Relaxed structures from a DFT study of Rh(acac)(cod) adsorbed on Rh(111) precovered with 1.3 acac per nm²

They can include metastable forms and reference structures, such as a clean host or a free molecule. Learned potentials proposed many of the starting structures, and made any amorphous part.

A slab (C23H33O6Rh101), relaxed in rev-vdW-DF2 with the first 50 atoms held:
163
Lattice="13.4753 0 0 -6.7377 11.67 0 0 0 27.5" pbc="T T F"
Rh 0 1.556 6
Rh 2.695 1.556 6
Rh 5.39 1.556 6
Rh 8.085 1.556 6
Rh 10.78 1.556 6
Rh -1.347 3.89 6
Rh 1.348 3.89 6
Rh 4.043 3.89 6
Rh 6.738 3.89 6
Rh 9.433 3.89 6
Rh -2.695 6.224 6
Rh 0 6.224 6
Rh 2.695 6.224 6
Rh 5.39 6.224 6
Rh 8.085 6.224 6
Rh -4.043 8.558 6
Rh -1.347 8.558 6
Rh 1.348 8.558 6
Rh 4.043 8.558 6
Rh 6.738 8.558 6
Rh -5.39 10.892 6
Rh -2.695 10.892 6
Rh 0 10.892 6
Rh 2.695 10.892 6
Rh 5.39 10.892 6
Rh 1.348 0.778 8.2
Rh 4.043 0.778 8.2
Rh 6.738 0.778 8.2
Rh 9.433 0.778 8.2
Rh 12.128 0.778 8.2
Rh 0 3.112 8.2
Rh 2.695 3.112 8.2
Rh 5.39 3.112 8.2
Rh 8.085 3.112 8.2
Rh 10.78 3.112 8.2
Rh -1.347 5.446 8.2
Rh 1.348 5.446 8.2
Rh 4.043 5.446 8.2
Rh 6.738 5.446 8.2
Rh 9.433 5.446 8.2
Rh -2.695 7.78 8.2
Rh 0 7.78 8.2
Rh 2.695 7.78 8.2
Rh 5.39 7.78 8.2
Rh 8.085 7.78 8.2
Rh -4.043 10.114 8.2
Rh -1.347 10.114 8.2
Rh 1.348 10.114 8.2
Rh 4.043 10.114 8.2
Rh 6.738 10.114 8.2
Rh 6.74 2.33 10.339
Rh 2.684 4.663 10.339
Rh 5.386 4.669 10.349
Rh 8.099 4.672 10.345
Rh -4.049 11.663 10.344
Rh 1.345 11.661 10.34
Rh 10.78 0.007 10.369
Rh -1.336 2.326 10.394
Rh 1.354 2.324 10.411
Rh 4.025 2.322 10.37
Rh 9.457 2.327 10.368
Rh -2.671 4.671 10.367
Rh -0.009 4.672 10.404
Rh -4.033 7.016 10.372
Rh -1.337 7.018 10.389
Rh 1.335 7.008 10.365
Rh 4.016 7 10.394
Rh 6.724 6.997 10.356
Rh -2.697 9.329 10.358
Rh -0.01 9.319 10.406
Rh 2.68 9.33 10.376
Rh 5.359 9.323 10.395
Rh 8.084 9.327 10.352
Rh -1.362 11.651 10.364
Rh 6.741 11.658 10.38
Rh 5.441 1.583 12.499
Rh 8.079 1.555 12.506
Rh 1.371 3.873 12.518
Rh 4.078 3.876 12.516
Rh 6.752 3.891 12.498
Rh 9.4 3.907 12.495
Rh -2.691 6.209 12.518
Rh 2.714 6.158 12.509
Rh 8.081 6.222 12.522
Rh 6.74 8.534 12.519
Rh -5.425 10.861 12.513
Rh 0.017 10.922 12.509
Rh 2.691 10.931 12.508
Rh 5.375 10.858 12.521
Rh 0.021 1.549 12.573
Rh 2.736 1.552 12.609
Rh -1.357 3.889 12.595
Rh 5.402 6.205 12.557
Rh -4.042 8.522 12.621
Rh 4.044 8.539 12.615
Rh -1.375 8.568 12.595
Rh -2.667 10.953 12.581
Rh 10.764 1.559 12.738
Rh 0.027 6.227 12.661
Rh 1.349 8.605 12.686
O 2.088 5.689 14.448
C -3.757 10.332 14.399
O 3.099 1.059 14.566
O -1.627 3.539 14.609
C 0.893 6.389 14.619
O -2 8.658 14.572
C -3.311 8.938 14.636
H -4.849 10.499 14.566
C -2.986 11.568 14.643
O 0.056 1.176 14.652
C 10.895 2.647 14.746
C 0.994 7.853 14.686
O 3.457 8.29 14.68
C 2.153 8.7 14.732
C 11.147 1.211 14.834
H 4.361 3.643 14.84
H 7.42 5.751 14.848
H 9.278 4.085 14.91
H 2.667 10.774 14.952
C 12.465 0.68 15.119
H 0.089 8.314 15.093
H 6.641 3.646 15.171
Rh 3.934 6.306 15.236
H 6.18 7.729 15.192
H 5.652 0.692 15.264
H 10.337 0.659 15.314
H 8.819 2.417 15.402
C 9.63 3.159 15.405
C 2.019 10.026 15.438
H 0.986 10.398 15.425
H -3.876 7.051 15.509
C 4.683 4.345 15.633
H -0.041 4.683 15.566
H 8.333 8.314 15.627
H -1.297 10.604 15.593
C -1.798 11.578 15.573
C 0.034 5.767 15.698
H -0.977 6.198 15.687
C -4.061 8.124 15.666
H 5.276 10.344 15.734
C 6.863 5.707 15.807
C 5.897 6.87 15.818
C 6.176 4.326 15.911
C 5.835 11.219 16.111
H 2.681 4.261 16.348
H 6.887 10.945 16.259
H 9.881 3.427 16.449
H 2.356 9.912 16.486
H 4.579 0.157 16.588
C 3.671 4.682 16.561
H 7.62 5.827 16.606
H 0.497 5.983 16.681
H -3.69 8.398 16.673
H 6.357 3.871 16.902
C 4.999 7.09 16.889
H 4.602 8.104 17.023
H 5.387 11.507 17.076
C 3.866 5.136 17.989
C 4.977 6.188 18.112
H 5.957 5.699 18.226
H 2.913 5.569 18.334
H 4.064 4.265 18.644
H 4.823 6.792 19.02

A slab (C23H33O6Rh101), relaxed in rev-vdW-DF2 with the first 50 atoms held:
163
Lattice="13.4753 0 0 -6.7377 11.67 0 0 0 27.5" pbc="T T F"
Rh 0 1.556 6
Rh 2.695 1.556 6
Rh 5.39 1.556 6
Rh 8.085 1.556 6
Rh 10.78 1.556 6
Rh -1.347 3.89 6
Rh 1.348 3.89 6
Rh 4.043 3.89 6
Rh 6.738 3.89 6
Rh 9.433 3.89 6
Rh -2.695 6.224 6
Rh 0 6.224 6
Rh 2.695 6.224 6
Rh 5.39 6.224 6
Rh 8.085 6.224 6
Rh -4.043 8.558 6
Rh -1.347 8.558 6
Rh 1.348 8.558 6
Rh 4.043 8.558 6
Rh 6.738 8.558 6
Rh -5.39 10.892 6
Rh -2.695 10.892 6
Rh 0 10.892 6
Rh 2.695 10.892 6
Rh 5.39 10.892 6
Rh 1.348 0.778 8.2
Rh 4.043 0.778 8.2
Rh 6.738 0.778 8.2
Rh 9.433 0.778 8.2
Rh 12.128 0.778 8.2
Rh 0 3.112 8.2
Rh 2.695 3.112 8.2
Rh 5.39 3.112 8.2
Rh 8.085 3.112 8.2
Rh 10.78 3.112 8.2
Rh -1.347 5.446 8.2
Rh 1.348 5.446 8.2
Rh 4.043 5.446 8.2
Rh 6.738 5.446 8.2
Rh 9.433 5.446 8.2
Rh -2.695 7.78 8.2
Rh 0 7.78 8.2
Rh 2.695 7.78 8.2
Rh 5.39 7.78 8.2
Rh 8.085 7.78 8.2
Rh -4.043 10.114 8.2
Rh -1.347 10.114 8.2
Rh 1.348 10.114 8.2
Rh 4.043 10.114 8.2
Rh 6.738 10.114 8.2
Rh -1.335 2.328 10.348
Rh 9.436 2.327 10.349
Rh 0.015 4.656 10.339
Rh 1.381 2.314 10.393
Rh 4.046 2.327 10.362
Rh 6.739 2.323 10.355
Rh 2.707 4.663 10.396
Rh 5.388 4.682 10.363
Rh 8.053 4.656 10.395
Rh 10.777 4.667 10.353
Rh -4.034 6.998 10.361
Rh -1.329 6.997 10.388
Rh 1.354 7.005 10.362
Rh 4.032 7.006 10.36
Rh 6.734 7.021 10.365
Rh -5.382 9.338 10.353
Rh -2.671 9.336 10.416
Rh 0.011 9.329 10.37
Rh 2.703 9.328 10.412
Rh 5.389 9.336 10.363
Rh 1.377 11.643 10.385
Rh -4.031 11.665 10.379
Rh -1.347 11.656 10.366
Rh 4.059 11.657 10.365
Rh 6.737 11.659 10.365
Rh 0.011 1.556 12.523
Rh 8.112 1.558 12.511
Rh 10.784 1.586 12.502
Rh 1.34 3.846 12.515
Rh -1.373 3.855 12.506
Rh 9.408 3.886 12.523
Rh 4.044 3.953 12.533
Rh -0.037 6.132 12.516
Rh 8.081 6.235 12.517
Rh 5.366 6.26 12.531
Rh -4.07 8.542 12.521
Rh 4.014 8.513 12.519
Rh -5.385 10.895 12.507
Rh 0.013 10.929 12.504
Rh 5.429 1.553 12.558
Rh 6.719 3.909 12.606
Rh -2.725 6.198 12.564
Rh 2.612 6.218 12.643
Rh -1.367 8.516 12.574
Rh 6.749 8.57 12.634
Rh -2.673 10.885 12.596
Rh 2.717 10.89 12.608
Rh 2.723 1.547 12.747
Rh 1.32 8.587 12.672
Rh 5.426 10.936 12.658
O 5.264 3.644 14.246
O 4.717 7.982 14.397
C 5.112 2.282 14.495
O 0.549 5.696 14.49
C 1.74 6.412 14.615
O -0.852 8.236 14.59
C 5.849 8.689 14.608
O 3.338 10.588 14.573
O -2.762 11.191 14.645
C 3.668 1.918 14.659
H 9.739 3.763 14.737
C 1.614 7.878 14.7
C 0.432 8.692 14.715
C 5.756 10.162 14.656
C 4.586 11.014 14.721
C 3.235 0.572 14.904
H -0.265 10.71 14.903
H 10.746 1.397 15.027
H -1.372 3.628 14.979
H -3.801 7.341 15.028
H 3.059 2.695 15.14
H 2.503 8.378 15.095
H 6.646 10.624 15.086
H 7.119 1.935 15.238
Rh -1.33 6.301 15.231
H 12.465 1.074 15.424
H 2.777 4.704 15.43
H 6.908 6.985 15.382
C 0.44 10.025 15.412
C 11.448 0.661 15.457
H 8.391 5.433 15.469
H 1.437 10.473 15.464
C 6.074 1.805 15.562
C 2.671 5.778 15.629
H 3.662 6.248 15.601
C 6.768 8.047 15.627
C 10.076 4.12 15.738
C -1.902 4.298 15.679
H 7.75 8.541 15.662
H -5.079 11.01 15.667
C 2.082 0.337 15.845
H 5.899 0.752 15.807
H 1.307 1.11 15.754
C -3.367 6.678 15.79
C 9.312 5.414 16.076
H 9.806 3.305 16.438
H 0.039 9.878 16.433
H 11.153 0.502 16.512
H 5.915 2.415 16.472
H 2.243 5.909 16.643
H 6.299 8.114 16.627
H -2.289 8.356 16.553
C -1.157 4.842 16.75
C -2.473 7.285 16.702
H -0.086 4.61 16.788
H 2.472 0.353 16.879
H 8.989 5.416 17.132
C -1.806 5.256 18.063
C -2.115 6.763 18.076
H 10.75 4.672 18.218
H -1.223 7.313 18.419
H -2.919 6.996 18.801
H -1.135 5.008 18.899

A slab (C23H33O6Rh101), relaxed in rev-vdW-DF2 with the first 50 atoms held:
163
Lattice="13.4753 0 0 -6.7377 11.67 0 0 0 27.5" pbc="T T F"
Rh 0 1.556 6
Rh 2.695 1.556 6
Rh 5.39 1.556 6
Rh 8.085 1.556 6
Rh 10.78 1.556 6
Rh -1.347 3.89 6
Rh 1.348 3.89 6
Rh 4.043 3.89 6
Rh 6.738 3.89 6
Rh 9.433 3.89 6
Rh -2.695 6.224 6
Rh 0 6.224 6
Rh 2.695 6.224 6
Rh 5.39 6.224 6
Rh 8.085 6.224 6
Rh -4.043 8.558 6
Rh -1.347 8.558 6
Rh 1.348 8.558 6
Rh 4.043 8.558 6
Rh 6.738 8.558 6
Rh -5.39 10.892 6
Rh -2.695 10.892 6
Rh 0 10.892 6
Rh 2.695 10.892 6
Rh 5.39 10.892 6
Rh 1.348 0.778 8.2
Rh 4.043 0.778 8.2
Rh 6.738 0.778 8.2
Rh 9.433 0.778 8.2
Rh 12.128 0.778 8.2
Rh 0 3.112 8.2
Rh 2.695 3.112 8.2
Rh 5.39 3.112 8.2
Rh 8.085 3.112 8.2
Rh 10.78 3.112 8.2
Rh -1.347 5.446 8.2
Rh 1.348 5.446 8.2
Rh 4.043 5.446 8.2
Rh 6.738 5.446 8.2
Rh 9.433 5.446 8.2
Rh -2.695 7.78 8.2
Rh 0 7.78 8.2
Rh 2.695 7.78 8.2
Rh 5.39 7.78 8.2
Rh 8.085 7.78 8.2
Rh -4.043 10.114 8.2
Rh -1.347 10.114 8.2
Rh 1.348 10.114 8.2
Rh 4.043 10.114 8.2
Rh 6.738 10.114 8.2
Rh 6.736 2.329 10.341
Rh 2.683 4.66 10.344
Rh 8.098 4.671 10.345
Rh 1.351 11.661 10.342
Rh 10.796 0.001 10.384
Rh -1.331 2.334 10.384
Rh 1.355 2.324 10.405
Rh 4.021 2.322 10.371
Rh 9.45 2.333 10.356
Rh -2.673 4.674 10.366
Rh -0.004 4.673 10.402
Rh 5.385 4.668 10.351
Rh -4.035 7.021 10.374
Rh -1.336 7.017 10.389
Rh 1.336 7.009 10.367
Rh 4.016 6.999 10.394
Rh 6.723 7.001 10.354
Rh -2.696 9.33 10.359
Rh -0.008 9.318 10.404
Rh 2.687 9.333 10.373
Rh 5.364 9.327 10.412
Rh 8.084 9.333 10.354
Rh -4.054 11.66 10.351
Rh -1.363 11.652 10.363
Rh 6.74 11.663 10.371
Rh 5.437 1.583 12.502
Rh 8.078 1.561 12.503
Rh 1.353 3.856 12.523
Rh 4.072 3.873 12.518
Rh 6.753 3.889 12.501
Rh 9.402 3.897 12.494
Rh 2.708 6.149 12.515
Rh -2.697 6.212 12.516
Rh 8.084 6.216 12.523
Rh 6.749 8.519 12.508
Rh -5.423 10.884 12.512
Rh 0.023 10.925 12.506
Rh 2.689 10.93 12.507
Rh 2.729 1.544 12.613
Rh -0.023 1.555 12.638
Rh 10.762 1.569 12.629
Rh -1.356 3.899 12.598
Rh 5.402 6.199 12.558
Rh -4.036 8.527 12.632
Rh 4.043 8.527 12.599
Rh -1.369 8.564 12.59
Rh -2.667 10.946 12.578
Rh 5.401 10.86 12.588
Rh 0.031 6.233 12.669
Rh 1.353 8.612 12.68
C -3.726 10.31 14.438
O 2.086 5.721 14.464
O 6.098 11.252 14.484
C 12.77 0.932 14.613
O 3.17 1.041 14.569
O -1.77 3.764 14.641
C 0.904 6.445 14.626
O -1.971 8.63 14.571
H -4.805 10.476 14.637
C -2.926 11.536 14.632
C 11.342 1.393 14.675
C 1.03 7.909 14.689
O 3.496 8.291 14.656
C 2.205 8.732 14.727
C -3.277 8.919 14.655
H 4.382 3.646 14.838
H 7.444 5.749 14.847
C 10.949 2.749 14.909
H 2.82 10.781 14.97
H 10.691 0.645 15.143
H 0.136 8.387 15.1
H 5.723 0.664 15.219
H 6.662 3.645 15.181
Rh 3.953 6.314 15.226
H 6.203 7.738 15.188
H 9.199 3.944 15.29
C 2.118 10.065 15.43
H 1.105 10.485 15.399
H 1.268 1.165 15.495
H -3.855 7.018 15.488
H -1.213 10.572 15.542
C -1.718 11.545 15.537
C 4.701 4.351 15.63
H -0.067 4.777 15.599
C 0.236 1.498 15.658
H 8.989 2.202 15.682
H 0.21 2.595 15.652
C 9.693 3.045 15.69
C 0.038 5.859 15.719
H -0.962 6.314 15.71
C -4.026 8.088 15.672
H 8.371 8.295 15.652
C 6.882 5.711 15.804
C 5.918 6.875 15.808
C 6.193 4.331 15.914
H 2.697 4.274 16.339
H 2.431 9.931 16.483
H 4.68 0.116 16.561
H -0.107 1.143 16.65
C 3.689 4.692 16.553
H 7.636 5.835 16.605
H 9.986 3.26 16.734
H 0.515 6.071 16.696
H -3.64 8.334 16.68
H 6.369 3.883 16.909
C 5.021 7.102 16.878
H 4.631 8.119 17.005
C 3.88 5.151 17.98
C 4.991 6.203 18.104
H 5.971 5.713 18.224
H 2.926 5.585 18.322
H 4.076 4.282 18.638
H 4.834 6.811 19.008

A slab (C23H33O6Rh101), relaxed in rev-vdW-DF2 with the first 50 atoms held:
163
Lattice="13.4753 0 0 -6.7377 11.67 0 0 0 27.5" pbc="T T F"
Rh 0 1.556 6
Rh 2.695 1.556 6
Rh 5.39 1.556 6
Rh 8.085 1.556 6
Rh 10.78 1.556 6
Rh -1.347 3.89 6
Rh 1.348 3.89 6
Rh 4.043 3.89 6
Rh 6.738 3.89 6
Rh 9.433 3.89 6
Rh -2.695 6.224 6
Rh 0 6.224 6
Rh 2.695 6.224 6
Rh 5.39 6.224 6
Rh 8.085 6.224 6
Rh -4.043 8.558 6
Rh -1.347 8.558 6
Rh 1.348 8.558 6
Rh 4.043 8.558 6
Rh 6.738 8.558 6
Rh -5.39 10.892 6
Rh -2.695 10.892 6
Rh 0 10.892 6
Rh 2.695 10.892 6
Rh 5.39 10.892 6
Rh 1.348 0.778 8.2
Rh 4.043 0.778 8.2
Rh 6.738 0.778 8.2
Rh 9.433 0.778 8.2
Rh 12.128 0.778 8.2
Rh 0 3.112 8.2
Rh 2.695 3.112 8.2
Rh 5.39 3.112 8.2
Rh 8.085 3.112 8.2
Rh 10.78 3.112 8.2
Rh -1.347 5.446 8.2
Rh 1.348 5.446 8.2
Rh 4.043 5.446 8.2
Rh 6.738 5.446 8.2
Rh 9.433 5.446 8.2
Rh -2.695 7.78 8.2
Rh 0 7.78 8.2
Rh 2.695 7.78 8.2
Rh 5.39 7.78 8.2
Rh 8.085 7.78 8.2
Rh -4.043 10.114 8.2
Rh -1.347 10.114 8.2
Rh 1.348 10.114 8.2
Rh 4.043 10.114 8.2
Rh 6.738 10.114 8.2
Rh 4.043 2.323 10.345
Rh 6.742 2.326 10.345
Rh 2.687 4.663 10.335
Rh 5.39 4.672 10.347
Rh 8.094 4.668 10.347
Rh -1.337 6.999 10.35
Rh 1.341 11.662 10.345
Rh 10.781 0.012 10.374
Rh -1.347 2.331 10.392
Rh 1.338 2.328 10.374
Rh 9.451 2.333 10.372
Rh -2.678 4.695 10.407
Rh -0.011 4.67 10.396
Rh -4.04 7.005 10.357
Rh 1.342 7.006 10.361
Rh 4.02 7.004 10.395
Rh 6.726 7.005 10.357
Rh -5.397 9.347 10.367
Rh -2.697 9.33 10.363
Rh -0.006 9.323 10.398
Rh 2.682 9.333 10.373
Rh 5.359 9.329 10.397
Rh -1.372 11.65 10.385
Rh -6.731 11.663 10.403
Rh -4.041 11.653 10.363
Rh 2.725 1.565 12.497
Rh 5.409 1.556 12.527
Rh 8.069 1.554 12.513
Rh 1.38 3.859 12.508
Rh 4.077 3.853 12.509
Rh 6.738 3.873 12.504
Rh 9.395 3.916 12.502
Rh 2.729 6.149 12.503
Rh 8.067 6.205 12.514
Rh -1.301 8.528 12.51
Rh 6.737 8.531 12.52
Rh 0.005 10.91 12.515
Rh 2.692 10.934 12.51
Rh 5.371 10.865 12.524
Rh 0.02 1.561 12.578
Rh -1.355 3.89 12.589
Rh 0.068 6.211 12.639
Rh 5.404 6.202 12.558
Rh -2.665 6.255 12.592
Rh -4.073 8.534 12.571
Rh 4.049 8.54 12.626
Rh -5.388 10.859 12.577
Rh 10.76 1.564 12.732
Rh 1.365 8.608 12.687
Rh -2.688 10.887 12.7
O -2.171 7.693 14.267
O 2.13 5.705 14.446
C -3.236 8.553 14.5
O -1.723 3.624 14.6
C 0.916 6.376 14.606
C -2.77 9.967 14.641
O -4.987 10.871 14.585
O 0.037 1.411 14.688
C 10.83 2.702 14.738
C 0.993 7.843 14.678
O 3.45 8.314 14.694
C 2.14 8.709 14.733
C 11.139 1.277 14.827
C -3.693 11.052 14.79
H 4.269 3.703 14.907
H 9.167 4.086 14.917
H 7.334 5.649 14.87
H 2.634 10.788 14.986
H 0.077 8.286 15.081
H -1.783 10.088 15.111
C 12.485 0.858 15.169
H 2.878 1.495 15.198
H 6.215 7.696 15.226
H 10.356 0.689 15.31
H 6.54 3.571 15.324
Rh 3.92 6.342 15.297
H 8.766 2.401 15.398
C 9.551 3.169 15.403
H 9.062 6.978 15.352
C 1.981 10.029 15.449
H 0.946 10.397 15.412
H 0.046 4.635 15.54
C 3.413 0.612 15.585
H 4.495 0.803 15.571
C -4.17 8.026 15.565
H 8.384 8.621 15.613
C 4.604 4.372 15.72
C 0.07 5.722 15.675
H -0.96 6.103 15.653
C 6.819 5.654 15.853
C 5.902 6.857 15.864
C 6.09 4.303 16.02
H 5.292 10.606 15.991
C 5.904 11.487 16.246
H 6.955 11.192 16.33
H 9.798 3.44 16.448
H 2.598 4.372 16.444
H -3.661 8.074 16.548
H 2.293 9.907 16.503
H 3.086 0.462 16.631
C 3.606 4.754 16.645
H 7.611 5.765 16.619
H 0.514 5.954 16.664
C 5.016 7.125 16.931
H 6.242 3.899 17.037
H 4.656 8.155 17.046
H 12.268 0.21 17.206
C 3.828 5.216 18.067
C 4.963 6.246 18.171
H 5.932 5.739 18.301
H 2.888 5.673 18.418
H 4.016 4.349 18.73
H 4.819 6.872 19.065
